Relaxed structures: Pnma PdGe(111) on Fm-3m CoSi2(111)

2 cells of PdGe(111) on 8 of CoSi2(111), with [01-1] along [10-1]; the film is strained by +4.1% and −0.6% in the plane and −1.4% along its normal. The learned potential PET-MAD placed the film on the substrate, for up to three pairs of terminations. DFT then relaxed up to 6 Å on each side of the interface, with the rest of the substrate held and the rest of the film rigid, and the same atoms of each slab alone.

The interface (32 Co, 40 Ge, 40 Pd and 64 Si atoms), relaxed in r2SCAN+rVV10:
176
Lattice="-7.5065 0 0 3.7533 -13.0017 0 0 0 38.4" pbc="T T F"
Si -3.759 -10.834 7.214
Si -0.005 -10.834 7.214
Si -1.882 -7.583 7.214
Si 1.871 -7.583 7.214
Si -3.759 -4.333 7.214
Si -0.005 -4.333 7.214
Si -5.635 -1.083 7.214
Si -1.882 -1.083 7.214
Co -1.881 -9.753 7.831
Co 1.873 -9.753 7.831
Co -3.757 -6.503 7.831
Co -0.004 -6.503 7.831
Co -5.634 -3.252 7.831
Co -1.881 -3.252 7.831
Co -3.757 -0.002 7.831
Co -0.004 -0.002 7.831
Si -1.881 -11.919 8.607
Si 1.873 -11.919 8.607
Si -3.757 -8.668 8.607
Si -0.004 -8.668 8.607
Si -5.634 -5.418 8.607
Si -1.881 -5.418 8.607
Si -3.757 -2.167 8.607
Si -0.004 -2.167 8.607
Si -0.003 -13 10.131
Si 3.75 -13 10.131
Si -1.879 -9.75 10.131
Si 1.874 -9.75 10.131
Si -3.756 -6.499 10.131
Si -0.003 -6.499 10.131
Si -5.633 -3.249 10.131
Si -1.879 -3.249 10.131
Co -1.883 -11.918 10.904
Co 1.87 -11.918 10.904
Co -3.76 -8.668 10.904
Co -0.007 -8.668 10.904
Co -5.636 -5.417 10.904
Co -1.883 -5.417 10.904
Co -3.76 -2.167 10.904
Co -0.007 -2.167 10.904
Si -3.757 -10.834 11.671
Si -0.003 -10.834 11.671
Si -1.88 -7.583 11.671
Si 1.873 -7.583 11.671
Si -3.757 -4.333 11.671
Si -0.003 -4.333 11.671
Si -5.633 -1.083 11.671
Si -1.88 -1.083 11.671
Si -1.883 -11.898 13.187
Si 1.872 -11.904 13.198
Si -3.755 -8.628 13.217
Si -0.012 -8.636 13.21
Si -5.638 -5.393 13.192
Si -1.883 -5.412 13.193
Si -3.759 -2.123 13.208
Si -0.029 -2.134 13.215
Co -3.751 -10.829 13.945
Co -0.016 -10.834 13.947
Co -3.74 -4.321 13.933
Co -1.873 -7.548 14.019
Co 1.859 -7.525 13.995
Co -0.032 -4.34 13.968
Co -5.652 -1.031 13.994
Co -1.905 -1.04 14.015
Si 1.864 -9.736 14.622
Si -5.639 -3.239 14.573
Si -1.883 -9.738 14.697
Si -3.758 -6.462 14.748
Si -1.895 -3.221 14.73
Si -0.025 -12.969 14.788
Si 3.728 -12.971 14.775
Si -0.021 -6.475 14.803
Si -3.738 -10.822 16.224
Si -0.016 -10.814 16.217
Si -3.752 -4.272 16.201
Si -1.869 -7.496 16.313
Si 1.843 -7.484 16.266
Si -0.052 -4.342 16.253
Si -5.649 -0.964 16.284
Si -1.917 -1.005 16.293
Co 1.895 -9.696 16.825
Co -5.676 -3.189 16.753
Co -1.859 -9.7 16.957
Co -1.919 -3.18 17.03
Co -3.766 -6.404 17.073
Co -0.039 -12.924 17.18
Co 3.702 -12.946 17.161
Co 0.001 -6.462 17.298
Si -3.799 -8.586 17.548
Si 0.038 -8.713 17.624
Si -3.851 -2.157 17.646
Si 0.033 -2.164 17.566
Si 1.824 -11.769 17.739
Si -5.601 -5.253 17.724
Si -1.942 -11.819 17.805
Si -1.908 -5.293 17.756
Pd -3.004 -9.877 19.302
Pd -5.373 -3.251 19.273
Pd 1.511 -9.635 19.38
Pd -0.867 -3.076 19.546
Ge 0.873 -7.153 19.593
Ge -0.593 -0.551 19.57
Pd 0.838 -12.348 19.945
Pd -4.443 -5.861 19.915
Pd -1.277 -5.858 20.028
Ge -3.081 -3.757 20.218
Ge -4.477 -1.205 20.23
Ge -0.712 -10.223 20.258
Pd -2.25 -12.243 20.358
Ge -2.829 -7.728 20.36
Ge 2.955 -11.012 20.835
Ge 0.784 -4.462 20.837
Pd -6.718 -1.793 21.469
Pd -5.007 -8.175 21.557
Pd -0.528 -8.129 21.715
Pd -2.362 -1.655 21.678
Ge 1.093 -12.221 22.563
Ge -0.815 -5.697 22.606
Pd -1.1 -10.81 22.779
Pd -2.975 -4.289 22.8
Ge -2.647 -12.775 22.932
Ge -4.571 -6.172 22.897
Ge -2.735 -8.673 22.966
Ge -4.542 -2.172 22.952
Pd -4.269 -10.618 23.225
Pd -6.138 -4.087 23.221
Ge 1.023 -9.323 23.302
Ge -0.822 -2.777 23.281
Pd 0.8 -6.848 24.146
Pd -1.089 -0.359 24.145
Pd -2.322 -6.642 24.447
Pd -4.199 -0.141 24.447
Ge -0.716 -10.656 25.296
Ge -2.593 -4.155 25.296
Pd -2.949 -9.338 25.479
Pd -4.825 -2.837 25.479
Ge 3.042 -11.312 25.638
Ge -4.521 -7.223 25.636
Ge 1.165 -4.811 25.638
Ge -6.398 -0.722 25.636
Pd 1.468 -9.199 25.796
Pd -0.409 -2.698 25.796
Ge -0.763 -7.88 25.977
Ge -2.64 -1.379 25.977
Pd 0.841 -11.883 26.815
Pd -1.035 -5.382 26.815
Pd -2.245 -11.693 27.084
Pd -4.122 -5.192 27.084
Ge -2.518 -9.21 27.987
Ge -4.395 -2.709 27.987
Pd -4.754 -7.906 28.108
Pd -6.631 -1.405 28.108
Ge 3.078 -12.286 28.308
Ge 1.202 -5.785 28.308
Ge 1.257 -9.886 28.388
Pd -0.329 -7.761 28.437
Ge -0.62 -3.385 28.388
Pd -2.205 -1.26 28.437
Ge -0.704 -12.955 28.605
Ge -2.581 -6.454 28.605
Pd -0.978 -10.441 29.478
Pd -2.855 -3.94 29.478
Pd -3.993 -10.254 29.796
Pd -5.869 -3.753 29.796
Pd 3.009 -12.984 30.671
Ge -4.167 -7.862 30.665
Pd 1.132 -6.483 30.671
Ge -6.044 -1.361 30.665
Pd -0.044 -12.901 30.912
Pd -1.921 -6.4 30.912
Ge 1.327 -10.8 31.038
Ge -0.36 -8.432 30.996
Ge -0.549 -4.299 31.038
Ge -2.237 -1.931 30.996
Ge -2.361 -11.692 31.214
Ge -4.238 -5.191 31.214

The strained slab of Pnma PdGe(111) alone (40 Ge and 40 Pd atoms), relaxed in r2SCAN+rVV10:
80
Lattice="-7.5065 0 0 3.7533 -13.0017 0 0 0 25.6" pbc="T T F"
Pd -3.244 -9.681 6.803
Pd -5.119 -3.18 6.802
Pd 1.146 -9.434 7.098
Pd -0.73 -2.933 7.098
Ge 0.998 -7.012 7.485
Ge -0.879 -0.511 7.485
Ge -1.044 -10.199 7.726
Ge -2.92 -3.698 7.727
Pd 0.548 -12.185 7.92
Ge -2.811 -7.623 7.9
Pd -1.328 -5.684 7.92
Ge -4.689 -1.123 7.899
Pd -2.494 -12.168 8.159
Ge 2.748 -10.877 8.226
Pd -4.37 -5.668 8.159
Ge 0.873 -4.375 8.226
Pd -4.96 -8.239 9.206
Pd -6.837 -1.738 9.206
Pd -0.512 -8.11 9.309
Pd -2.389 -1.609 9.309
Ge 1.075 -12.165 10.298
Ge -0.801 -5.664 10.298
Pd -1.11 -10.775 10.367
Pd -2.987 -4.275 10.367
Ge -2.713 -8.685 10.537
Ge -4.589 -2.184 10.537
Ge -2.68 -12.715 10.605
Ge -4.557 -6.214 10.605
Pd -4.27 -10.648 10.721
Pd -6.147 -4.147 10.721
Ge 1.008 -9.339 10.908
Ge -0.869 -2.839 10.908
Pd 0.763 -6.852 11.799
Pd -1.114 -0.352 11.799
Pd -2.358 -6.64 12.057
Pd -4.235 -0.139 12.057
Ge -0.752 -10.653 12.906
Ge -2.629 -4.153 12.906
Pd -2.985 -9.336 13.089
Pd -4.861 -2.835 13.089
Ge 3.006 -11.31 13.248
Ge -4.557 -7.221 13.246
Ge 1.129 -4.809 13.248
Ge -6.434 -0.72 13.246
Pd 1.432 -9.197 13.406
Pd -0.444 -2.696 13.406
Ge -0.798 -7.878 13.586
Ge -2.675 -1.377 13.586
Pd 0.806 -11.881 14.425
Pd -1.071 -5.38 14.425
Pd -2.28 -11.691 14.694
Pd -4.157 -5.19 14.694
Ge -2.554 -9.207 15.597
Ge -4.43 -2.707 15.597
Pd -4.79 -7.904 15.718
Pd -6.666 -1.403 15.718
Ge 3.043 -12.284 15.918
Ge 1.166 -5.783 15.918
Ge 1.221 -9.884 15.998
Pd -0.364 -7.759 16.047
Ge -0.656 -3.383 15.998
Pd -2.241 -1.258 16.047
Ge -0.74 -12.953 16.215
Ge -2.617 -6.452 16.215
Pd -1.014 -10.439 17.088
Pd -2.89 -3.938 17.088
Pd -4.028 -10.252 17.406
Pd -5.905 -3.751 17.406
Pd 2.973 -12.982 18.281
Ge -4.203 -7.86 18.275
Pd 1.097 -6.481 18.281
Ge -6.08 -1.359 18.275
Pd -0.079 -12.899 18.522
Pd -1.956 -6.398 18.522
Ge 1.292 -10.798 18.648
Ge -0.396 -8.43 18.607
Ge -0.585 -4.297 18.648
Ge -2.273 -1.929 18.607
Ge -2.397 -11.69 18.824
Ge -4.273 -5.189 18.824

The interface (32 Co, 40 Ge, 40 Pd and 64 Si atoms), relaxed in r2SCAN+rVV10:
176
Lattice="-7.5065 0 0 3.7533 -13.0017 0 0 0 38.4" pbc="T T F"
Si -3.759 -10.834 7.225
Si -0.005 -10.834 7.225
Si -1.882 -7.583 7.225
Si 1.871 -7.583 7.225
Si -3.759 -4.333 7.225
Si -0.005 -4.333 7.225
Si -5.635 -1.083 7.225
Si -1.882 -1.083 7.225
Co -1.881 -9.753 7.842
Co 1.873 -9.753 7.842
Co -3.757 -6.503 7.842
Co -0.004 -6.503 7.842
Co -5.634 -3.252 7.842
Co -1.881 -3.252 7.842
Co -3.757 -0.002 7.842
Co -0.004 -0.002 7.842
Si -1.881 -11.919 8.619
Si 1.873 -11.919 8.619
Si -3.757 -8.668 8.619
Si -0.004 -8.668 8.619
Si -5.634 -5.418 8.619
Si -1.881 -5.418 8.619
Si -3.757 -2.167 8.619
Si -0.004 -2.167 8.619
Si -0.003 -13 10.143
Si 3.75 -13 10.143
Si -1.879 -9.75 10.143
Si 1.874 -9.75 10.143
Si -3.756 -6.499 10.143
Si -0.003 -6.499 10.143
Si -5.633 -3.249 10.143
Si -1.879 -3.249 10.143
Co -1.883 -11.918 10.915
Co 1.87 -11.918 10.915
Co -3.76 -8.668 10.915
Co -0.007 -8.668 10.915
Co -5.636 -5.417 10.915
Co -1.883 -5.417 10.915
Co -3.76 -2.167 10.915
Co -0.007 -2.167 10.915
Si -3.757 -10.834 11.682
Si -0.003 -10.834 11.682
Si -1.88 -7.583 11.682
Si 1.873 -7.583 11.682
Si -3.757 -4.333 11.682
Si -0.003 -4.333 11.682
Si -5.633 -1.083 11.682
Si -1.88 -1.083 11.682
Si -1.88 -11.927 13.198
Si 1.878 -11.905 13.214
Si -0.008 -8.654 13.209
Si -3.725 -8.632 13.211
Si -5.638 -5.375 13.206
Si -1.883 -5.411 13.213
Si -3.756 -2.144 13.214
Si -0.018 -2.149 13.23
Co 1.874 -7.533 13.94
Co -3.712 -10.81 13.987
Co -0.042 -10.84 13.992
Co -1.849 -7.57 14.027
Co -3.755 -4.315 13.979
Co -0.028 -4.334 13.991
Co -5.632 -1.066 14.001
Co -1.904 -1.059 14.015
Si 1.87 -9.725 14.555
Si 3.736 -12.98 14.726
Si -3.745 -6.486 14.715
Si -5.648 -3.243 14.7
Si -0.021 -12.992 14.778
Si -1.869 -9.723 14.801
Si 0.011 -6.49 14.787
Si -1.894 -3.232 14.758
Si 1.915 -7.543 16.181
Si -3.757 -4.337 16.229
Si -0.044 -10.851 16.255
Si -3.665 -10.806 16.277
Si -1.815 -7.56 16.293
Si -0.041 -4.385 16.258
Si -1.952 -1.063 16.285
Si -5.624 -1.042 16.267
Co 1.899 -9.76 16.721
Co 3.719 -12.962 17.037
Co -3.711 -6.517 17.014
Co -5.693 -3.268 16.966
Co -1.923 -3.27 17.113
Co -0.041 -12.989 17.204
Co 0.095 -6.517 17.231
Co -1.831 -9.677 17.273
Si -0.021 -2.113 17.402
Si 1.872 -11.81 17.626
Si 0.153 -8.726 17.583
Si -3.873 -8.704 17.691
Si -5.502 -5.371 17.698
Si -1.873 -5.441 17.709
Si -3.851 -2.224 17.668
Si -1.947 -11.897 17.758
Pd 1.777 -9.554 19.251
Pd -0.32 -3.183 19.379
Ge 1.267 -7.117 19.495
Ge -0.299 -0.526 19.479
Ge -2.697 -3.613 19.602
Ge -0.651 -10.102 19.743
Pd 1.084 -12.248 19.843
Ge -2.396 -7.924 19.779
Pd -3.966 -5.774 19.765
Pd -0.886 -5.925 19.853
Ge -4.122 -1.215 19.886
Pd -1.964 -12.138 20.161
Ge -5.964 -4.353 20.377
Ge -4.111 -10.875 20.454
Pd -6.202 -1.821 21.176
Pd -4.399 -8.283 21.285
Pd -1.882 -1.648 21.303
Pd -0.048 -8.222 21.421
Ge 1.617 -12.216 22.304
Ge -0.24 -5.711 22.264
Pd -0.618 -10.868 22.446
Pd -2.427 -4.35 22.391
Ge -2.218 -8.724 22.624
Ge -3.993 -6.242 22.571
Ge -3.999 -2.243 22.608
Ge -2.119 -12.84 22.688
Pd -5.59 -4.155 22.849
Pd -3.732 -10.696 22.888
Ge -0.327 -2.878 22.914
Ge 1.524 -9.41 22.965
Pd 1.353 -6.917 23.772
Pd -0.572 -0.449 23.803
Pd -1.785 -6.705 24.106
Pd -3.656 -0.218 24.119
Ge -0.169 -10.735 24.943
Ge -2.046 -4.234 24.943
Pd -2.401 -9.417 25.126
Pd -4.278 -2.916 25.126
Ge -3.917 -11.391 25.284
Ge -3.974 -7.302 25.283
Ge -5.794 -4.89 25.284
Ge -5.85 -0.801 25.283
Pd 2.016 -9.278 25.442
Pd 0.139 -2.777 25.442
Ge -0.215 -7.959 25.623
Ge -2.092 -1.458 25.623
Pd 1.39 -11.974 26.473
Pd -0.487 -5.473 26.473
Pd -1.713 -11.777 26.73
Pd -3.59 -5.276 26.73
Ge -1.959 -9.285 27.61
Ge -3.836 -2.785 27.61
Pd -4.186 -7.965 27.763
Pd -6.063 -1.464 27.763
Ge -3.892 -12.387 27.953
Ge 1.802 -9.944 28.001
Ge -5.769 -5.886 27.953
Ge -0.074 -3.443 28.001
Pd 0.206 -7.839 28.126
Pd -1.671 -1.338 28.126
Ge -2.028 -6.504 28.27
Ge -3.905 -0.004 28.27
Pd -0.413 -10.547 29.061
Pd -2.29 -4.046 29.061
Pd -3.51 -10.349 29.347
Pd -5.387 -3.848 29.347
Ge -3.684 -7.805 30.299
Ge -5.561 -1.304 30.299
Pd 3.549 -12.961 30.392
Pd 1.672 -6.46 30.392
Pd 0.497 -12.898 30.588
Pd -1.38 -6.397 30.588
Ge 1.839 -10.81 30.669
Ge -0.037 -4.309 30.669
Ge 0.417 -8.537 30.755
Ge -1.46 -2.037 30.755
Ge -1.799 -11.61 30.972
Ge -3.676 -5.109 30.972
Pd -1.852 -9.146 31.212
Pd -3.728 -2.646 31.212

The strained slab of Pnma PdGe(111) alone (40 Ge and 40 Pd atoms), relaxed in r2SCAN+rVV10:
80
Lattice="-7.5065 0 0 3.7533 -13.0017 0 0 0 25.6" pbc="T T F"
Pd 1.471 -9.526 6.782
Pd -0.405 -3.025 6.782
Ge 1.412 -7.076 7.133
Ge -0.465 -0.575 7.133
Ge -0.751 -10.25 7.322
Ge -2.628 -3.749 7.322
Ge -2.221 -7.874 7.427
Ge -4.098 -1.374 7.427
Pd 0.982 -12.273 7.522
Pd -0.894 -5.772 7.522
Pd -2.046 -12.287 7.705
Ge -4.21 -10.887 7.682
Pd -3.923 -5.787 7.705
Ge -6.087 -4.386 7.682
Pd -4.398 -8.395 8.717
Pd -6.274 -1.894 8.717
Pd 0.002 -8.19 8.98
Pd -1.874 -1.689 8.98
Ge 1.626 -12.241 9.846
Ge -0.251 -5.74 9.846
Pd -0.606 -10.913 9.941
Pd -2.482 -4.412 9.941
Ge -2.142 -12.863 10.137
Ge -2.206 -8.811 10.098
Ge -4.018 -6.363 10.137
Ge -4.083 -2.311 10.098
Pd -3.732 -10.787 10.269
Pd -5.609 -4.286 10.269
Ge 1.557 -9.473 10.463
Ge -0.32 -2.972 10.463
Pd 1.315 -6.966 11.353
Pd -0.561 -0.465 11.353
Pd -1.807 -6.773 11.623
Pd -3.684 -0.272 11.623
Ge -0.184 -10.774 12.457
Ge -2.06 -4.273 12.457
Pd -2.416 -9.456 12.639
Pd -4.293 -2.955 12.639
Ge -3.932 -11.43 12.798
Ge -3.989 -7.341 12.797
Ge -5.809 -4.929 12.798
Ge -5.865 -0.84 12.797
Pd 2.001 -9.317 12.956
Pd 0.124 -2.816 12.956
Ge -0.23 -7.998 13.137
Ge -2.107 -1.497 13.137
Pd 1.375 -12.013 13.987
Pd -0.502 -5.512 13.987
Pd -1.728 -11.816 14.244
Pd -3.605 -5.315 14.244
Ge -1.974 -9.324 15.124
Ge -3.851 -2.823 15.124
Pd -4.201 -8.004 15.277
Pd -6.077 -1.503 15.277
Ge -3.907 -12.425 15.467
Ge 1.787 -9.982 15.515
Ge -5.784 -5.925 15.467
Ge -0.089 -3.482 15.515
Pd 0.191 -7.878 15.64
Pd -1.686 -1.377 15.64
Ge -2.043 -6.543 15.784
Ge -3.92 -0.042 15.784
Pd -0.428 -10.586 16.575
Pd -2.305 -4.085 16.575
Pd -3.525 -10.388 16.861
Pd -5.402 -3.887 16.861
Ge -3.699 -7.843 17.813
Ge -5.576 -1.343 17.813
Pd 3.534 -13 17.906
Pd 1.657 -6.499 17.906
Pd 0.482 -12.937 18.102
Pd -1.395 -6.436 18.102
Ge 1.824 -10.848 18.183
Ge -0.052 -4.348 18.183
Ge 0.402 -8.576 18.269
Ge -1.475 -2.075 18.269
Ge -1.814 -11.648 18.486
Ge -3.691 -5.147 18.486
Pd -1.867 -9.185 18.725
Pd -3.743 -2.684 18.725

The interface (32 Co, 40 Ge, 40 Pd and 64 Si atoms), relaxed in r2SCAN+rVV10:
176
Lattice="-7.5065 0 0 3.7533 -13.0017 0 0 0 38.4" pbc="T T F"
Si -3.759 -10.834 7.102
Si -0.005 -10.834 7.102
Si -1.882 -7.583 7.102
Si 1.871 -7.583 7.102
Si -3.759 -4.333 7.102
Si -0.005 -4.333 7.102
Si -5.635 -1.083 7.102
Si -1.882 -1.083 7.102
Co -1.881 -9.753 7.719
Co 1.873 -9.753 7.719
Co -3.757 -6.503 7.719
Co -0.004 -6.503 7.719
Co -5.634 -3.252 7.719
Co -1.881 -3.252 7.719
Co -3.757 -0.002 7.719
Co -0.004 -0.002 7.719
Si -1.881 -11.919 8.496
Si 1.873 -11.919 8.496
Si -3.757 -8.668 8.496
Si -0.004 -8.668 8.496
Si -5.634 -5.418 8.496
Si -1.881 -5.418 8.496
Si -3.757 -2.167 8.496
Si -0.004 -2.167 8.496
Si -0.003 -13 10.02
Si 3.75 -13 10.02
Si -1.879 -9.75 10.02
Si 1.874 -9.75 10.02
Si -3.756 -6.499 10.02
Si -0.003 -6.499 10.02
Si -5.633 -3.249 10.02
Si -1.879 -3.249 10.02
Co -1.883 -11.918 10.793
Co 1.87 -11.918 10.793
Co -3.76 -8.668 10.793
Co -0.007 -8.668 10.793
Co -5.636 -5.417 10.793
Co -1.883 -5.417 10.793
Co -3.76 -2.167 10.793
Co -0.007 -2.167 10.793
Si -3.757 -10.834 11.559
Si -0.003 -10.834 11.559
Si -1.88 -7.583 11.559
Si 1.873 -7.583 11.559
Si -3.757 -4.333 11.559
Si -0.003 -4.333 11.559
Si -5.633 -1.083 11.559
Si -1.88 -1.083 11.559
Si -1.866 -11.881 13.085
Si 1.887 -11.884 13.08
Si -3.755 -8.621 13.097
Si 0.004 -8.624 13.091
Si -5.653 -5.376 13.093
Si -1.897 -5.386 13.083
Si -3.763 -2.123 13.096
Si -0.016 -2.132 13.098
Co -3.747 -10.81 13.85
Co 0.027 -10.803 13.853
Co -1.872 -7.536 13.869
Co 1.864 -7.532 13.876
Co -3.773 -4.298 13.863
Co -0.051 -4.306 13.877
Co -5.648 -1.038 13.869
Co -1.888 -1.033 13.871
Si -0.021 -12.964 14.612
Si 3.736 -12.965 14.639
Si -1.864 -9.72 14.557
Si 1.903 -9.707 14.597
Si -3.76 -6.465 14.618
Si -5.667 -3.217 14.578
Si -1.923 -3.199 14.628
Si -0.007 -6.465 14.653
Si -3.691 -10.817 16.108
Si 0.107 -10.813 16.099
Si -1.842 -7.54 16.122
Si 1.895 -7.517 16.14
Si -3.833 -4.295 16.12
Si -0.107 -4.32 16.133
Si -5.664 -1.033 16.12
Si -1.941 -1 16.119
Co -1.797 -9.755 16.831
Co 1.997 -9.696 16.923
Co -3.737 -6.475 16.946
Co -5.725 -3.25 16.879
Co -0.044 -12.957 16.962
Co 3.703 -12.975 17.044
Co -2.004 -3.148 16.981
Co -0.004 -6.442 17.079
Si 0.058 -8.666 17.416
Si -0.057 -2.156 17.363
Si -1.889 -11.865 17.548
Si -3.6 -8.624 17.495
Si -1.96 -5.336 17.541
Si -3.903 -2.116 17.531
Si 1.875 -11.838 17.602
Si -5.611 -5.368 17.579
Ge -6.121 -3.014 19.236
Ge -1.281 -9.976 19.253
Ge 2.52 -9.677 19.293
Pd -1.205 -1.469 19.313
Ge -2.473 -3.627 19.415
Ge 0.463 -12.093 19.549
Ge -0.77 -5.962 19.522
Ge -2.916 -12.909 19.608
Pd 0.523 -8.036 19.662
Pd -2.731 -7.813 19.726
Ge -4.795 -6.446 19.659
Pd -4.332 -1.299 19.771
Pd -3.161 -10.582 20.825
Pd -4.586 -4.123 20.785
Pd -0.32 -3.895 20.93
Pd 1.263 -10.343 21.295
Ge -0.754 -1.421 21.78
Ge 1.249 -7.855 21.994
Pd -0.984 -6.596 21.989
Pd -2.968 -0.071 21.991
Ge -0.956 -10.96 22.234
Ge -2.565 -8.537 22.174
Ge -2.488 -4.487 22.215
Ge -4.444 -2.05 22.233
Pd -2.351 -12.995 22.308
Pd -4.077 -6.466 22.301
Ge 1.223 -5.081 22.535
Ge 2.923 -11.706 22.578
Pd -4.706 -9.123 23.447
Pd -6.669 -2.604 23.362
Pd -0.353 -8.935 23.665
Pd -2.232 -2.413 23.683
Ge 1.249 -12.93 24.523
Ge -0.628 -6.429 24.523
Pd -0.984 -11.613 24.706
Pd -2.86 -5.112 24.706
Ge -2.556 -9.498 24.863
Ge -4.376 -7.086 24.865
Ge -4.433 -2.997 24.863
Ge -6.253 -0.585 24.865
Pd -4.073 -11.473 25.023
Pd -5.95 -4.973 25.023
Ge 1.202 -10.155 25.204
Ge -0.674 -3.654 25.204
Pd 0.931 -7.668 26.053
Pd -0.946 -1.167 26.053
Pd -2.162 -7.479 26.347
Pd -4.039 -0.979 26.347
Ge -0.54 -11.489 27.198
Ge -2.416 -4.988 27.198
Pd -2.778 -10.188 27.36
Pd -4.655 -3.688 27.36
Ge -4.359 -8.111 27.5
Ge -6.236 -1.61 27.5
Ge 3.169 -12.156 27.59
Ge 1.292 -5.656 27.59
Pd 1.598 -10.054 27.706
Pd -0.278 -3.553 27.706
Ge -0.597 -8.68 27.841
Ge -2.474 -2.179 27.841
Pd 0.962 -12.708 28.776
Pd -0.915 -6.207 28.776
Pd -2.073 -12.593 28.867
Pd -3.949 -6.093 28.867
Ge -2.34 -9.975 29.847
Ge -4.217 -3.474 29.847
Pd -4.534 -8.634 29.961
Pd -6.411 -2.133 29.961
Pd -0.167 -8.6 30.231
Ge 1.387 -6.684 30.195
Pd -2.044 -2.1 30.231
Ge -0.49 -0.183 30.195
Ge 1.463 -10.608 30.308
Ge -0.414 -4.107 30.308
Ge -2.427 -7.294 30.632
Ge -4.304 -0.793 30.632
Pd -0.707 -11.374 30.995
Pd -2.584 -4.873 30.995
Pd -3.872 -11.118 31.337
Pd -5.748 -4.617 31.337

The strained slab of Pnma PdGe(111) alone (40 Ge and 40 Pd atoms), relaxed in r2SCAN+rVV10:
80
Lattice="-7.5065 0 0 3.7533 -13.0017 0 0 0 25.6" pbc="T T F"
Ge -4.688 -9.082 6.779
Ge -6.564 -2.582 6.779
Ge 0.849 -12.395 6.949
Ge -1.027 -5.894 6.949
Ge -0.874 -9.982 7.001
Ge -2.751 -3.481 7.001
Pd 0.498 -7.904 7.083
Pd -1.379 -1.404 7.083
Ge -2.842 -12.921 7.243
Ge -4.718 -6.42 7.243
Pd -2.486 -7.861 7.29
Pd -4.362 -1.36 7.29
Pd -3.075 -10.55 8.196
Pd -4.952 -4.049 8.196
Pd 1.424 -10.376 8.479
Pd -0.453 -3.876 8.479
Ge 1.167 -7.864 9.399
Ge -0.709 -1.363 9.399
Pd -1.085 -6.554 9.525
Pd -2.962 -0.053 9.525
Ge -0.805 -10.95 9.631
Ge -2.681 -4.449 9.631
Ge -2.627 -8.52 9.678
Ge -4.503 -2.019 9.678
Pd -2.309 -12.928 9.839
Pd -4.186 -6.427 9.839
Ge 2.969 -11.623 9.996
Ge 1.092 -5.122 9.996
Pd -4.796 -9.122 10.906
Pd -6.672 -2.622 10.906
Pd -0.406 -8.922 11.161
Pd -2.283 -2.421 11.161
Ge 1.214 -12.924 12.01
Ge -0.662 -6.423 12.01
Pd -1.018 -11.607 12.193
Pd -2.895 -5.106 12.193
Ge -2.59 -9.491 12.35
Ge -4.411 -7.08 12.352
Ge -4.467 -2.99 12.35
Ge -6.287 -0.579 12.352
Pd -4.108 -11.467 12.51
Pd -5.984 -4.967 12.51
Ge 1.168 -10.149 12.691
Ge -0.709 -3.648 12.691
Pd 0.896 -7.662 13.541
Pd -0.98 -1.161 13.541
Pd -2.196 -7.473 13.834
Pd -4.073 -0.972 13.834
Ge -0.574 -11.483 14.685
Ge -2.45 -4.982 14.685
Pd -2.812 -10.182 14.847
Pd -4.689 -3.682 14.847
Ge -4.394 -8.104 14.987
Ge -6.27 -1.604 14.987
Ge 3.134 -12.15 15.078
Ge 1.258 -5.649 15.078
Pd 1.564 -10.047 15.193
Pd -0.312 -3.547 15.193
Ge -0.632 -8.674 15.328
Ge -2.508 -2.173 15.328
Pd 0.928 -12.702 16.263
Pd -0.949 -6.201 16.263
Pd -2.107 -12.587 16.354
Pd -3.983 -6.086 16.354
Ge -2.374 -9.969 17.335
Ge -4.251 -3.468 17.335
Pd -4.569 -8.628 17.448
Pd -6.445 -2.127 17.448
Pd -0.202 -8.594 17.718
Ge 1.353 -6.678 17.682
Pd -2.078 -2.094 17.718
Ge -0.524 -0.177 17.682
Ge 1.429 -10.602 17.796
Ge -0.448 -4.101 17.796
Ge -2.461 -7.288 18.119
Ge -4.338 -0.787 18.119
Pd -0.741 -11.368 18.482
Pd -2.618 -4.867 18.482
Pd -3.906 -11.112 18.824
Pd -5.783 -4.611 18.824
